Relaxed structures from a DFT study of these cases:
- an O vacancy with added N near the interface of amorphous Al2O3 on amorphous InGaZnO4
- an O vacancy near the interface of amorphous Al2O3 on amorphous InGaZnO4

They can include metastable forms and reference structures, such as a clean host or a free molecule. Learned potentials proposed many of the starting structures, and made any amorphous part.

A periodic cell (Al52Ga20In20NO157Zn20, charge +1), relaxed in r2SCAN:
270
Lattice="11 0 0 0 11 0 0 0 25.6374" pbc="T T T"
N 5.444 6.944 0.103
O 0.249 9.931 0.245
Ga 8.317 3.707 0.296
O 7.543 9.437 0.338
In 2.522 3.891 0.51
Zn 6.888 0.248 0.65
Zn 3.604 0.492 0.691
O 8.945 5.321 1.015
Ga 5.579 5.179 1.094
In 10.924 6.114 1.127
In 3.464 7.451 1.107
O 1.332 7.711 1.111
In 9.42 9.078 1.135
O 5.846 3.222 1.181
O 3.736 5.31 1.453
O 3.086 2.166 1.621
O 9.054 2.642 1.613
O 3.332 9.738 1.564
Zn 10.953 2.862 1.678
O 0.406 0.954 1.752
Zn 1.468 9.672 1.835
O 5.621 0.3 2.158
O 0.875 4.456 2.174
O 9.678 7.476 2.542
Ga 5.772 2.067 2.566
O 8.84 10.531 2.595
O 6.386 5.612 2.79
Zn 8.437 5.752 2.887
O 4.431 7.7 3.019
Ga 10.42 0.29 3.154
Ga 2.871 1.996 3.422
In 4.366 9.889 3.418
Zn 8.824 2.813 3.535
O 0.44 9.692 3.501
O 1.175 6.713 3.672
O 7.139 1.954 3.797
O 4.611 2.677 3.885
Ga 1.369 4.857 3.946
Zn 5.026 4.702 3.982
Ga 10.811 7.915 3.957
O 2.95 0.319 4.106
O 9.276 4.533 4.205
O 1.657 2.977 4.331
Zn 3.002 7.095 4.27
In 6.119 7.374 4.319
O 6.152 9.45 4.382
In 7.592 10.928 4.38
O 10.07 1.472 4.495
O 3.232 5.165 4.563
Zn 1.686 10.118 5.004
O 7.978 6.934 5.057
O 3.096 8.813 5.104
Ga 5.73 2.386 5.504
O 6.213 4.191 5.49
Zn 0.103 2.827 5.617
O 0.812 4.835 5.834
O 10.731 8.061 5.75
O 8.915 10.129 5.779
In 8.29 5 5.95
O 6.684 0.94 6.069
O 5.101 6.794 6.092
In 2.768 3.985 6.328
O 4.131 2.279 6.545
Zn 0.333 6.464 6.712
In 8.769 8.221 6.694
O 0.983 10.676 6.731
In 9.933 0.456 6.992
In 3.964 8.27 6.951
Zn 2.761 0.862 7.069
O 1.477 2.478 7.143
O 9.717 2.578 7.088
Zn 5.644 5.357 7.361
O 9.456 6.234 7.383
O 4.215 10.358 7.351
O 1.847 7.573 7.571
O 7.424 4.439 7.779
O 7.021 8.783 7.799
Ga 0.899 9.166 7.83
In 6.394 10.818 7.778
O 3.972 4.481 7.975
O 10.177 8.906 8.447
O 8.392 0.385 8.462
In 8.034 2.566 8.526
Ga 4.355 2.696 8.507
O 6.022 1.893 8.643
In 0.229 3.073 8.747
Zn 8.53 5.534 9.01
O 3.296 1.15 9.075
O 4.219 8.282 9.076
O 10.884 1.018 9.26
O 5.925 6.07 9.265
O 1.959 9.704 9.323
Ga 3.868 10.176 9.254
O 9.446 3.849 9.635
Zn 2.261 7.542 9.563
In 6.32 8.117 9.651
O 5.645 10.41 9.923
Zn 1.587 0.511 9.952
O 1.646 3.911 9.989
Ga 9.99 7.949 10.056
O 8.318 7.093 10.2
Ga 4.687 5.259 10.331
In 9.337 0.226 10.444
O 4.496 3.394 10.36
O 0.473 6.94 10.368
Zn 5.975 1.41 10.561
O 7.907 1.767 10.67
O 3.182 6.359 10.767
Ga 2.831 3.001 11.157
O 9.744 9.371 11.262
O 2.087 1.386 11.566
In 1.192 5.341 11.594
In 9.142 3.077 11.687
O 3.415 9.336 11.767
O 5.409 5.898 12.012
Zn 7.493 6.378 11.959
Ga 4.222 7.485 11.955
O 5.924 8.43 11.969
Zn 5.071 10.311 12.247
O 5.157 1.229 12.265
O 10.97 3.661 12.281
O 10.065 1.017 12.426
O 8.108 4.671 12.457
O 2.792 4.178 12.55
Ga 0.864 1.257 12.902
Ga 9.805 8.942 13.067
O 8.311 7.782 13.239
Ga 2.298 9.13 13.249
Zn 4.333 4.853 13.409
O 0.547 8.293 13.383
O 3.238 7.369 13.481
O 0.557 5.627 13.622
Ga 5.944 2.022 13.677
O 7.81 2.209 13.745
Ga 6.691 8.463 13.783
O 1.501 10.765 13.799
O 5.867 3.827 14.015
O 6.274 10.22 14.044
Al 0.044 4.006 14.078
Al 7.722 4.099 14.077
O 0.753 2.367 14.332
O 9.514 10.009 14.538
Al 0.643 7.008 14.617
In 9.323 1.123 14.761
O 9.404 3.835 14.855
O 7.44 5.609 15.06
O 3.083 9.263 15.064
O 5.716 7.633 15.222
O 4.107 5.712 15.311
Al 3.621 7.535 15.293
O 5.335 1.468 15.375
Al 1.899 10.475 15.538
O 10.203 7.286 15.583
O 1.961 6.793 15.726
Al 6.198 10.948 15.653
O 3.044 3.393 15.759
Al 5.797 5.733 15.826
Al 1.37 2.513 16.047
O 0.668 4.262 15.979
Al 2.441 5.056 16.037
Al 8.649 6.527 16.022
Al 9.814 9.029 16.02
O 7.842 0.34 16.209
O 2.215 0.997 16.272
O 8.171 8.285 16.321
O 0.458 9.71 16.328
Al 4.585 2.788 16.371
O 10.497 1.896 16.512
Al 9.783 3.599 16.67
O 5.713 4.14 16.773
O 5.529 9.781 16.786
Al 6.504 8.246 16.918
O 8.052 2.863 17.239
O 8.932 5.194 17.194
O 3.945 7.691 17.269
O 6.632 6.42 17.376
Al 7.255 4.385 17.612
O 2.731 10.2 17.723
Al 7.897 1.196 17.755
O 2.502 5.22 17.814
Al 4.18 9.336 17.826
O 4.268 1.968 17.893
O 1.531 2.602 18.027
Al 0.984 9.615 18.035
Al 2.62 1.072 18.107
Al 2.712 6.891 18.296
O 10.326 3.556 18.487
O 1.361 7.978 18.532
O 10.18 9.129 18.523
O 6.472 0.595 18.628
Al 10.876 1.817 18.619
Al 1.177 4.316 18.662
O 6.737 8.538 18.701
O 0.853 0.221 18.821
O 9.306 0.862 18.76
O 0.148 5.769 18.943
Al 7.209 6.83 19.137
Al 9.463 5.082 19.197
O 7.457 4.786 19.331
O 8.948 6.869 19.31
Al 10.696 7.478 19.259
Al 5.095 1.58 19.433
O 4.549 9.39 19.627
Al 9.491 10.338 19.628
Al 6.382 10.023 19.754
O 3.31 0.949 19.872
O 3.452 6.767 19.91
O 1.954 4.241 20.345
O 0.464 1.943 20.428
O 5.921 2.888 20.445
O 5.954 6.444 20.355
O 7.994 10.208 20.471
Al 0.992 0.216 20.699
Al 4.837 7.813 20.703
Al 6.166 4.691 20.782
O 5.56 0.42 20.854
O 9.743 4.736 20.93
O 2.113 9.754 20.886
Al 3.766 10.556 20.905
O 0.075 7.525 20.997
Al 2.95 5.534 21.069
O 10.455 10.393 21.063
Al 1.32 3.01 21.472
O 6.186 8.835 21.451
Al 6.588 1.726 21.771
O 4.398 4.739 21.789
Al 0.026 5.807 21.781
Al 1.633 8.177 21.782
O 1.776 6.297 22.136
O 3.667 8.069 22.07
Al 7.598 9.66 22.094
O 8.242 2.396 22.215
O 7.173 4.917 22.313
Al 8.874 4.212 22.387
O 1.015 0.491 22.514
O 2.708 2.473 22.515
O 0.427 3.981 22.613
O 3.863 10.922 22.727
Al 4.136 3.405 22.94
Al 10.605 10.281 22.853
O 7.031 0.167 22.964
O 9.046 9.12 22.97
O 5.589 2.402 23.1
O 9.779 5.957 23.079
Al 2.475 0.857 23.313
O 0.725 8.872 23.269
Al 9.313 7.507 23.721
Al 4.116 8.074 23.728
Al 5.375 10.934 23.667
Al 8.678 1.704 23.826
Al 6.671 5.729 23.797
O 7.599 7.201 24.122
O 10.001 0.548 24.153
O 9.316 3.528 24.179
O 5.082 6.565 24.244
O 5.415 9.22 24.194
Al 0.102 3.923 24.312
O 4.087 3.557 24.7
O 2.77 8.134 24.774
O 2.156 0.53 24.972
Al 5.735 2.671 25.004
O 6.721 4.48 25.033
Al 0.99 8.431 25.019
Al 6.6 8.282 25.119
O 5.176 0.859 25.16
O 7.506 1.914 25.166
O 0.999 5.144 25.188
O 10.228 7.693 25.227
O 0.586 2.58 25.354
Al 0.449 0.751 25.514

A periodic cell (Al52Ga20In20NO157Zn20, net moment 1 μB), relaxed in r2SCAN:
270
Lattice="11 0 0 0 11 0 0 0 25.6374" pbc="T T T"
O 7.602 9.494 0.227
O 0.288 9.93 0.246
Ga 8.31 3.743 0.303
In 2.563 3.918 0.508
N 5.654 7.115 0.569
Zn 6.929 0.259 0.658
Zn 3.579 0.522 0.67
Ga 5.655 5.25 1.123
O 8.979 5.327 1.061
In 10.958 6.139 1.144
In 3.561 7.479 1.08
O 1.398 7.719 1.118
In 9.43 9.092 1.082
O 5.877 3.241 1.19
O 3.79 5.32 1.422
O 3.103 2.176 1.637
O 9.062 2.662 1.622
O 3.357 9.803 1.589
Zn 10.963 2.888 1.655
O 0.4 0.974 1.754
Zn 1.489 9.643 1.841
O 0.905 4.466 2.179
O 5.809 0.287 2.303
O 9.674 7.516 2.533
O 8.834 10.56 2.541
Ga 5.815 2.1 2.577
O 6.415 5.566 2.895
Zn 8.46 5.778 2.924
Ga 10.407 0.296 3.137
O 4.368 7.704 3.091
Ga 2.875 2.009 3.435
Zn 8.864 2.844 3.538
O 0.437 9.711 3.498
In 4.33 9.883 3.463
O 1.119 6.715 3.688
O 7.168 2.046 3.838
O 4.622 2.677 3.894
Zn 5.01 4.694 3.999
Ga 1.365 4.866 3.957
Ga 10.78 7.95 3.963
O 2.947 0.346 4.157
O 9.337 4.544 4.244
In 7.466 10.922 4.23
O 1.656 2.994 4.344
Zn 2.938 7.115 4.278
In 6.088 7.342 4.328
O 10.107 1.449 4.537
O 6.082 9.415 4.459
O 3.225 5.181 4.577
Zn 1.647 10.16 5.024
O 7.969 6.925 5.056
O 3.021 8.828 5.133
Ga 5.744 2.405 5.515
O 6.195 4.215 5.542
Zn 0.13 2.904 5.64
O 8.818 10.091 5.626
O 10.711 8.1 5.758
O 0.843 4.876 5.868
O 6.668 0.922 6.021
In 8.294 5.001 5.965
O 5.084 6.81 6.127
In 2.792 4.029 6.362
O 4.146 2.314 6.568
In 9.826 0.52 6.696
Zn 0.327 6.507 6.725
In 8.745 8.236 6.671
O 0.9 10.73 6.729
In 3.932 8.291 6.949
Zn 2.759 0.899 7.071
O 9.732 2.624 7.062
O 1.502 2.511 7.162
O 4.2 10.386 7.331
Zn 5.658 5.373 7.37
O 9.451 6.256 7.387
O 1.81 7.633 7.59
In 6.412 10.828 7.742
O 7.438 4.442 7.802
O 7.037 8.802 7.809
Ga 0.853 9.236 7.848
O 3.989 4.503 8.022
O 8.458 0.413 8.354
In 8.07 2.57 8.526
Ga 4.383 2.707 8.526
O 10.147 8.919 8.475
O 6.053 1.896 8.639
In 0.251 3.071 8.769
Zn 8.546 5.537 9.02
O 3.32 1.165 9.091
O 4.214 8.313 9.072
Ga 3.881 10.206 9.229
O 5.929 6.099 9.265
O 1.958 9.74 9.322
O 10.939 1.097 9.418
O 9.461 3.85 9.644
Zn 2.251 7.585 9.569
In 6.318 8.139 9.654
O 5.673 10.417 9.884
Zn 1.634 0.523 10.024
O 1.677 3.918 10.003
Ga 9.986 7.939 10.062
O 8.317 7.091 10.21
Ga 4.681 5.276 10.311
In 9.365 0.185 10.368
O 4.522 3.406 10.376
O 0.477 6.946 10.378
Zn 6.012 1.377 10.553
O 7.949 1.714 10.647
O 3.187 6.387 10.757
Ga 2.858 3.015 11.18
O 9.751 9.371 11.266
O 2.154 1.395 11.632
In 1.201 5.347 11.594
In 9.168 3.029 11.693
O 3.408 9.353 11.781
O 5.419 5.916 11.999
Zn 7.497 6.355 11.952
Ga 4.225 7.5 11.95
O 5.917 8.457 11.963
O 5.183 1.232 12.255
O 10.984 3.664 12.276
Zn 5.052 10.322 12.289
O 8.12 4.643 12.433
O 10.078 1.016 12.495
O 2.812 4.213 12.553
Ga 0.887 1.26 12.931
Ga 9.809 8.939 13.07
O 8.312 7.778 13.224
Ga 2.3 9.134 13.269
Zn 4.354 4.88 13.408
O 0.553 8.291 13.387
O 3.254 7.371 13.483
O 0.562 5.632 13.62
Ga 5.948 2.033 13.676
O 7.811 2.209 13.737
Ga 6.697 8.462 13.774
O 1.507 10.763 13.834
O 5.88 3.839 14.007
O 6.274 10.219 14.044
Al 0.064 4.008 14.074
Al 7.739 4.097 14.064
O 0.83 2.408 14.328
O 9.516 9.99 14.545
Al 0.65 7.006 14.622
In 9.329 1.108 14.742
O 9.421 3.828 14.841
O 7.456 5.612 15.041
O 3.102 9.262 15.069
O 5.731 7.634 15.215
O 4.125 5.715 15.316
Al 3.639 7.535 15.297
O 5.341 1.471 15.371
O 10.21 7.279 15.587
Al 1.924 10.47 15.575
O 1.975 6.794 15.72
Al 6.203 10.949 15.654
O 3.065 3.403 15.773
Al 5.818 5.73 15.823
O 0.679 4.271 15.992
Al 2.457 5.061 16.043
Al 8.652 6.524 16.029
Al 9.828 9.022 16.026
Al 1.392 2.521 16.051
O 7.849 0.336 16.199
O 2.24 1.006 16.279
O 8.185 8.284 16.324
O 0.467 9.705 16.341
Al 4.598 2.786 16.382
O 10.512 1.892 16.485
Al 9.793 3.591 16.661
O 5.734 4.137 16.767
O 5.536 9.777 16.78
Al 6.518 8.248 16.922
O 8.063 2.845 17.231
O 8.934 5.18 17.181
O 3.959 7.689 17.268
O 6.651 6.421 17.364
Al 7.273 4.366 17.614
O 2.738 10.194 17.702
Al 7.905 1.181 17.754
O 2.516 5.224 17.818
Al 4.192 9.335 17.831
O 4.29 1.966 17.902
O 1.54 2.607 18.026
Al 2.636 1.074 18.119
Al 0.993 9.614 18.052
Al 2.73 6.892 18.304
O 10.327 3.547 18.479
O 1.377 7.975 18.53
O 10.194 9.127 18.54
O 6.486 0.571 18.623
Al 10.886 1.816 18.619
Al 1.171 4.323 18.643
O 6.756 8.534 18.698
O 0.871 0.232 18.813
O 9.32 0.848 18.75
O 0.137 5.772 18.892
Al 7.215 6.822 19.142
Al 9.468 5.078 19.203
O 7.476 4.779 19.325
O 8.955 6.866 19.317
Al 10.708 7.471 19.261
Al 5.119 1.557 19.446
O 4.557 9.377 19.618
Al 9.49 10.332 19.641
Al 6.389 10.004 19.773
O 3.334 0.933 19.871
O 3.461 6.761 19.916
O 1.911 4.257 20.334
O 5.955 6.426 20.341
O 0.462 1.948 20.425
O 5.981 2.849 20.437
O 8 10.208 20.492
Al 0.989 0.227 20.7
Al 4.845 7.801 20.717
Al 6.167 4.665 20.786
O 5.571 0.394 20.855
O 9.779 4.733 20.932
O 2.092 9.781 20.851
Al 3.77 10.527 20.923
O 0.119 7.508 20.99
Al 2.962 5.509 21.053
O 10.458 10.4 21.069
O 6.205 8.816 21.435
Al 1.316 3.016 21.47
O 4.396 4.641 21.674
Al 6.606 1.699 21.796
Al 0.066 5.805 21.799
Al 1.675 8.195 21.774
O 3.634 8.207 22.015
O 1.826 6.298 22.146
Al 7.6 9.645 22.117
O 8.271 2.375 22.232
O 7.199 4.895 22.294
Al 8.885 4.219 22.386
O 1.015 0.506 22.514
O 2.711 2.483 22.498
O 0.449 3.99 22.627
O 3.876 10.955 22.738
Al 4.152 3.403 22.926
Al 10.618 10.275 22.858
O 7.008 0.143 22.977
O 9.068 9.108 22.972
O 5.614 2.417 23.109
O 9.807 5.96 23.08
Al 2.481 0.876 23.303
O 0.764 8.886 23.264
Al 6.615 5.758 23.744
Al 9.313 7.492 23.742
Al 4.16 7.959 23.659
Al 5.367 10.887 23.712
O 5.063 6.488 23.768
Al 8.713 1.732 23.851
O 10.017 0.55 24.172
O 9.332 3.547 24.191
O 7.618 7.182 24.156
O 5.403 9.178 24.203
Al 0.115 3.941 24.324
O 4.078 3.511 24.692
O 2.822 8.099 24.752
O 2.158 0.549 24.962
Al 5.748 2.69 25.009
O 6.718 4.526 25.045
Al 1.05 8.423 25.006
Al 6.601 8.261 25.143
O 5.204 0.848 25.205
O 7.522 1.94 25.171
O 1.014 5.154 25.203
O 10.279 7.688 25.223
O 0.594 2.588 25.356
Al 0.455 0.756 25.515

A periodic cell (Al52Ga20In20NO157Zn20, net moment 1 μB), relaxed in r2SCAN:
270
Lattice="11 0 0 0 11 0 0 0 25.6374" pbc="T T T"
N 5.447 6.928 0.088
O 0.268 9.921 0.203
Ga 8.336 3.716 0.292
O 7.548 9.421 0.299
In 2.521 3.886 0.496
Zn 3.575 0.51 0.683
Zn 7.03 0.259 0.754
O 8.936 5.329 1.029
Ga 5.579 5.168 1.077
In 10.921 6.114 1.149
In 3.46 7.437 1.099
O 1.333 7.713 1.11
In 9.427 9.068 1.076
O 5.816 3.21 1.167
O 3.736 5.298 1.432
O 3.081 2.167 1.637
O 9.085 2.65 1.602
O 3.323 9.779 1.57
O 0.395 0.946 1.717
Zn 10.984 2.865 1.669
Zn 1.451 9.678 1.831
O 0.896 4.464 2.162
O 5.783 0.275 2.318
O 8.756 10.632 2.401
O 9.637 7.51 2.523
Ga 5.752 2.097 2.576
O 6.362 5.606 2.768
Zn 8.413 5.801 2.914
O 4.349 7.687 3.015
Ga 10.338 0.297 3.075
Ga 2.821 2.021 3.441
Zn 8.839 2.876 3.516
O 0.364 9.717 3.465
In 4.259 9.876 3.464
O 1.087 6.724 3.662
O 7.148 2.075 3.777
O 4.571 2.69 3.886
Zn 4.981 4.713 3.955
Ga 1.335 4.878 3.956
Ga 10.741 7.95 3.96
O 2.875 0.345 4.126
In 7.364 10.929 4.142
O 9.338 4.572 4.206
O 1.59 3.008 4.324
Zn 2.917 7.106 4.258
In 6.038 7.338 4.322
O 10.085 1.475 4.455
O 6.008 9.401 4.454
O 3.2 5.184 4.561
O 7.932 6.899 4.991
Zn 1.583 10.165 5.022
O 2.971 8.828 5.082
O 8.775 10.067 5.446
Ga 5.69 2.448 5.506
O 6.18 4.247 5.477
Zn 0.124 2.97 5.661
O 10.661 8.123 5.754
O 6.562 0.913 5.926
O 0.84 4.931 5.876
In 8.299 4.991 5.949
O 5.024 6.83 6.114
In 2.78 4.098 6.412
In 9.767 0.561 6.465
O 4.12 2.366 6.585
In 8.668 8.249 6.585
O 0.829 10.762 6.715
Zn 0.285 6.548 6.751
In 3.858 8.316 6.931
O 9.698 2.659 6.99
Zn 2.711 0.955 7.096
O 1.479 2.557 7.173
O 4.115 10.421 7.303
Zn 5.653 5.419 7.361
O 9.4 6.311 7.385
O 1.739 7.706 7.606
In 6.33 10.837 7.658
O 7.404 4.445 7.766
O 7.021 8.828 7.776
Ga 0.806 9.318 7.899
O 4.007 4.541 8.048
O 8.419 0.428 8.112
In 8.067 2.564 8.478
Ga 4.399 2.731 8.548
O 6.058 1.886 8.627
O 10.105 9.058 8.619
In 0.231 3.076 8.801
Zn 8.501 5.534 9.011
O 4.183 8.345 9.043
O 3.303 1.2 9.119
Ga 3.853 10.244 9.216
O 5.946 6.133 9.257
O 1.936 9.791 9.354
O 10.914 1.15 9.56
O 9.403 3.82 9.62
Zn 2.26 7.63 9.576
In 6.305 8.172 9.645
O 5.667 10.411 9.819
O 1.718 3.91 9.981
In 9.333 10.913 9.956
Zn 1.615 0.545 10.12
Ga 9.992 7.907 10.135
O 8.323 7.077 10.229
Ga 4.702 5.294 10.305
O 4.563 3.425 10.376
O 0.507 6.947 10.381
Zn 6.093 1.291 10.541
O 8.046 1.497 10.572
O 3.214 6.419 10.751
Ga 2.897 3.007 11.164
O 9.778 9.378 11.305
In 1.264 5.356 11.571
O 2.182 1.416 11.707
In 9.177 2.851 11.665
O 3.396 9.366 11.815
Zn 7.533 6.271 11.945
O 5.449 5.932 11.997
Ga 4.239 7.515 11.962
O 5.907 8.493 11.962
O 10.946 3.723 12.147
O 5.229 1.232 12.241
Zn 5.032 10.333 12.347
O 8.136 4.531 12.4
O 2.857 4.235 12.511
O 10.137 1.139 12.787
Ga 0.962 1.308 13.06
Ga 9.809 8.922 13.094
O 8.319 7.729 13.219
Ga 2.299 9.13 13.301
Zn 4.371 4.898 13.402
O 0.568 8.27 13.416
O 3.272 7.359 13.498
Ga 5.943 2.046 13.684
O 0.657 5.584 13.671
O 7.796 2.2 13.809
Ga 6.71 8.44 13.752
Al 0.007 3.994 13.892
O 1.529 10.769 13.897
O 5.88 3.851 14.02
Al 7.769 4.065 14.059
O 6.281 10.195 14.055
O 1.005 2.616 14.334
Al 0.685 6.979 14.647
O 9.501 9.921 14.588
In 9.319 1.05 14.776
O 9.491 3.883 14.838
O 7.48 5.575 15.048
O 3.127 9.248 15.092
O 5.753 7.615 15.216
O 4.144 5.705 15.333
Al 3.67 7.522 15.307
O 5.332 1.45 15.371
O 10.24 7.233 15.607
Al 1.953 10.452 15.622
Al 6.208 10.934 15.653
O 3.08 3.408 15.836
Al 5.839 5.687 15.819
O 2.003 6.787 15.761
Al 8.682 6.479 16.029
Al 1.403 2.538 16.091
Al 2.502 5.065 16.1
Al 9.846 8.97 16.059
O 7.848 0.295 16.224
O 2.245 1.008 16.295
O 10.54 1.88 16.421
Al 4.609 2.763 16.396
O 0.717 4.272 16.383
O 8.207 8.224 16.358
O 0.488 9.671 16.358
Al 9.856 3.582 16.666
O 5.752 4.1 16.776
O 5.557 9.767 16.793
Al 6.524 8.216 16.913
O 8.086 2.814 17.215
O 8.94 5.149 17.205
O 3.99 7.689 17.287
O 6.64 6.389 17.374
Al 7.291 4.325 17.611
O 2.748 10.18 17.705
Al 7.928 1.162 17.758
Al 4.212 9.332 17.835
O 4.302 1.932 17.912
O 2.621 5.228 17.871
Al 2.646 1.054 18.13
O 1.546 2.536 18.101
Al 1 9.581 18.062
Al 2.765 6.896 18.322
O 10.3 3.487 18.521
Al 1.154 4.323 18.479
O 10.191 9.082 18.523
O 6.507 0.569 18.647
O 1.393 7.955 18.564
Al 10.909 1.794 18.704
O 6.756 8.511 18.703
O 9.345 0.817 18.751
O 0.872 0.172 18.862
O 0.128 5.748 18.864
Al 7.218 6.796 19.127
Al 9.473 5.039 19.196
O 7.463 4.737 19.332
O 8.951 6.829 19.333
Al 10.704 7.432 19.253
Al 5.122 1.541 19.449
O 4.573 9.372 19.634
Al 9.514 10.297 19.632
Al 6.409 9.991 19.759
O 3.341 0.909 19.887
O 3.477 6.773 19.942
O 1.911 4.255 20.298
O 5.971 6.413 20.355
O 0.462 1.887 20.487
O 5.934 2.85 20.462
O 8.018 10.188 20.484
Al 1.011 0.165 20.73
Al 4.863 7.788 20.715
Al 6.175 4.657 20.772
O 5.587 0.382 20.868
O 9.767 4.704 20.931
O 2.142 9.721 20.899
Al 3.797 10.522 20.931
Al 2.952 5.495 21.037
O 0.108 7.466 20.985
O 10.474 10.335 21.072
Al 1.334 3.023 21.432
O 6.216 8.803 21.453
Al 6.6 1.69 21.785
O 4.403 4.695 21.763
Al 0.063 5.762 21.783
Al 1.661 8.136 21.777
O 1.817 6.27 22.145
O 3.693 8.079 22.076
Al 7.611 9.643 22.107
O 8.248 2.375 22.219
O 7.177 4.89 22.309
Al 8.88 4.197 22.38
O 1.031 0.419 22.542
O 2.712 2.448 22.48
O 0.465 3.977 22.61
O 3.891 10.918 22.753
Al 4.142 3.37 22.925
Al 10.617 10.237 22.864
O 7.048 0.147 22.984
O 9.057 9.094 22.98
O 5.588 2.349 23.117
O 9.796 5.926 23.072
Al 2.488 0.847 23.304
O 0.73 8.814 23.258
Al 9.326 7.474 23.712
Al 4.128 8.065 23.731
Al 5.397 10.933 23.718
Al 8.684 1.692 23.83
Al 6.674 5.707 23.789
O 10.005 0.535 24.149
O 7.609 7.174 24.108
O 9.327 3.52 24.168
O 5.085 6.547 24.226
O 5.426 9.204 24.191
Al 0.109 3.934 24.303
O 4.083 3.527 24.684
O 2.783 8.129 24.777
O 2.164 0.55 24.965
Al 5.739 2.642 25.018
O 6.726 4.462 25.029
Al 1 8.405 25.01
Al 6.607 8.259 25.105
O 5.205 0.834 25.231
O 7.524 1.907 25.179
O 0.993 5.155 25.188
O 10.241 7.667 25.214
O 0.596 2.585 25.335
Al 0.449 0.75 25.487
